Relaxed crystal structures

LiCo(PO4)(OH) (P-1), relaxed in r2SCAN+U:
{"group": "P-1", "cell": {"a": 5.023, "b": 5.195, "c": 6.986, "alpha": 107.13, "beta": 109.13, "gamma": 97.88}, "sites": [["Li", "2i", 0.256, 0.6091, 0.1813], ["Co", "1a", 0, 0, 0], ["Co", "1b", 0, 0, 0.5], ["H", "2i", 0.341, 0.0797, 0.3514], ["P", "2i", 0.321, 0.6443, 0.7649], ["O", "2i", 0.1075, 0.6666, 0.8827], ["O", "2i", 0.1446, 0.9549, 0.274], ["O", "2i", 0.2662, 0.7923, 0.6011], ["O", "2i", 0.3073, 0.3346, 0.6587], ["O", "2i", 0.3633, 0.2392, 0.0658]]}

ZnCo2O4 (Imma), no spin, relaxed in r2SCAN+U:
{"group": "Imma", "cell": {"a": 5.772, "b": 5.809, "c": 7.823}, "sites": [["Zn", "4a", 0, 0, 0], ["Co", "4b", 0, 0, 0.5], ["Co", "4d", 0.25, 0.25, 0.75], ["O", "8h", 0, 0.0355, 0.746], ["O", "8i", 0.2251, 0.25, 0.5091]]}

BeCoAlO4 (Pnma), relaxed in r2SCAN+U:
{"group": "Pnma", "cell": {"a": 9.415, "b": 5.481, "c": 4.416}, "sites": [["Al", "4a", 0, 0, 0], ["Co", "4c", 0.2652, 0.25, 1.0021], ["Be", "4c", 0.0932, 0.25, 0.4352], ["O", "4c", 0.0884, 0.25, 0.7878], ["O", "4c", 0.4357, 0.25, 0.2395], ["O", "8d", 0.1626, 0.0164, 0.2561]]}

Be4Co3Al5O16 (Pm), relaxed in r2SCAN+U:
{"group": "Pm", "cell": {"a": 9.414, "b": 5.479, "c": 4.417, "beta": 90.04}, "sites": [["Al", "2c", 0, 0.2496, 0], ["Al", "2c", 0.4997, 0.2508, 0.498], ["Al", "1a", 0.2704, 0, 0.9978], ["Co", "1b", 0.233, 0.5, 0.4998], ["Co", "1b", 0.7345, 0.5, 0.9962], ["Co", "1a", 0.7645, 0, 0.4971], ["Be", "1a", 0.0909, 0, 0.4356], ["Be", "1b", 0.4065, 0.5, 0.9308], ["Be", "1b", 0.9067, 0.5, 0.5637], ["Be", "1a", 0.594, 0, 0.0637], ["O", "1a", 0.0899, 0, 0.7885], ["O", "1b", 0.4107, 0.5, 0.2844], ["O", "1b", 0.9107, 0.5, 0.2109], ["O", "1a", 0.5874, 0, 0.7111], ["O", "1a", 0.4337, 0, 0.2365], ["O", "1b", 0.0638, 0.5, 0.7393], ["O", "1b", 0.5638, 0.5, 0.758], ["O", "1a", 0.9342, 0, 0.259], ["O", "2c", 0.1626, 0.2323, 0.2551], ["O", "2c", 0.3366, 0.264, 0.7553], ["O", "2c", 0.8369, 0.2664, 0.7428], ["O", "2c", 0.6617, 0.2337, 0.2423]]}

Be2CoAl3O8 (P21/c), no spin, relaxed in r2SCAN+U:
{"group": "P2_1/c", "cell": {"a": 5.466, "b": 4.421, "c": 9.418, "beta": 90.03}, "sites": [["Co", "2a", 0, 0, 0], ["Al", "2b", 0.5, 0, 0], ["Al", "4e", 0.2499, 0.9938, 0.2719], ["Be", "4e", 0.2496, 0.4317, 0.0919], ["O", "4e", 0.2535, 0.7861, 0.0923], ["O", "4e", 0.2521, 0.2372, 0.4336], ["O", "4e", 0.0184, 0.2564, 0.1651], ["O", "4e", 0.4856, 0.2578, 0.1627]]}

CoAl3O6 (R32), relaxed in r2SCAN+U:
{"group": "R32", "cell": {"a": 4.757, "c": 26.028}, "sites": [["Al", "6c", 0, 0, 0.051], ["Co", "6c", 0, 0, 0.2018], ["Al", "6c", 0, 0, 0.301], ["Al", "6c", 0, 0, 0.45], ["O", "9d", 0.6941, 0, 0], ["O", "9e", 0.6969, 0, 0.5], ["O", "18f", 0.307, -0.0027, 0.2507]]}

CoAlO3 (R3c), no spin, relaxed in r2SCAN+U:
{"group": "R3c", "cell": {"a": 4.764, "c": 12.991}, "sites": [["Co", "6a", 0, 0, 0.3465], ["Al", "6a", 0, 0, 0.1495], ["O", "18b", 0.3004, -0.0078, 0.2497]]}

CoAlO3 (R3c), relaxed in r2SCAN+U:
{"group": "R3c", "cell": {"a": 4.764, "c": 12.991}, "sites": [["Co", "6a", 0, 0, 0.3465], ["Al", "6a", 0, 0, 0.1495], ["O", "18b", 0.3005, -0.0078, 0.2497]]}

CoAlO3 (C2/m), relaxed in r2SCAN+U:
{"group": "C2/m", "cell": {"a": 11.668, "b": 2.922, "c": 5.631, "beta": 103.86}, "sites": [["Al", "4i", 0.0914, 0, 0.8045], ["Co", "4i", 0.1605, 0.5, 0.33], ["O", "4i", 0.1671, 0, 0.1158], ["O", "4i", 0.1718, 0, 0.5654], ["O", "4i", 0.992, 0.5, 0.2497]]}

CoAlO3 (R32), relaxed in r2SCAN+U:
{"group": "R32", "cell": {"a": 4.754, "c": 13.033}, "sites": [["Co", "6c", 0, 0, 0.0969], ["Al", "6c", 0, 0, 0.3999], ["O", "9d", 0.3097, 0, 0], ["O", "9e", 0.6976, 0, 0.5]]}
